Relaxed crystal structures

GdBrF2 (R-3m), relaxed in r2SCAN:
{"group": "R-3m", "cell": {"a": 4.007, "c": 32.385}, "sites": [["Gd", "6c", 0, 0, 0.114], ["Br", "6c", 0, 0, 0.2801], ["F", "6c", 0, 0, 0.185], ["F", "6c", 0, 0, 0.4522]]}

GdBrF2 (P21/m), relaxed in r2SCAN:
{"group": "P2_1/m", "cell": {"a": 6.003, "b": 3.825, "c": 6.698, "beta": 112.45}, "sites": [["Gd", "2e", 0.186, 0.25, 0.8585], ["F", "2e", 0.9448, 0.75, 0.859], ["F", "2e", 0.3947, 0.75, 0.0517], ["Br", "2e", 0.2682, 0.75, 0.5546]]}

GdGaF6 (R-3), relaxed in r2SCAN:
{"group": "R-3", "cell": {"a": 5.411, "c": 14.338}, "sites": [["Gd", "3a", 0, 0, 0], ["Ga", "3b", 0, 0, 0.5], ["F", "18f", 0.0315, 0.4042, 0.2432]]}

Ba2GdInSe5 (Cmc21), relaxed in r2SCAN:
{"group": "Cmc2_1", "cell": {"a": 4.306, "b": 19.066, "c": 13.428}, "sites": [["Ba", "4a", 0, 0.1171, 0], ["Ba", "4a", 0, 0.1312, 0.3664], ["Gd", "4a", 0, 0.2104, 0.6625], ["In", "4a", 0, 0.4465, 0.2448], ["Se", "4a", 0, 0.0494, 0.6327], ["Se", "4a", 0, 0.2911, 0.0215], ["Se", "4a", 0, 0.3134, 0.3121], ["Se", "4a", 0, 0.3559, 0.6803], ["Se", "4a", 0, 0.4957, 0.9142]]}

RbGdHgSe3 (Cmcm), relaxed in r2SCAN:
{"group": "Cmcm", "cell": {"a": 4.287, "b": 15.379, "c": 11.156}, "sites": [["Rb", "4c", 0, 0.2546, 0.25], ["Gd", "4a", 0, 0, 0], ["Hg", "4c", 0, 0.5458, 0.25], ["Se", "4c", 0, 0.9344, 0.25], ["Se", "8f", 0, 0.3738, 0.5452]]}
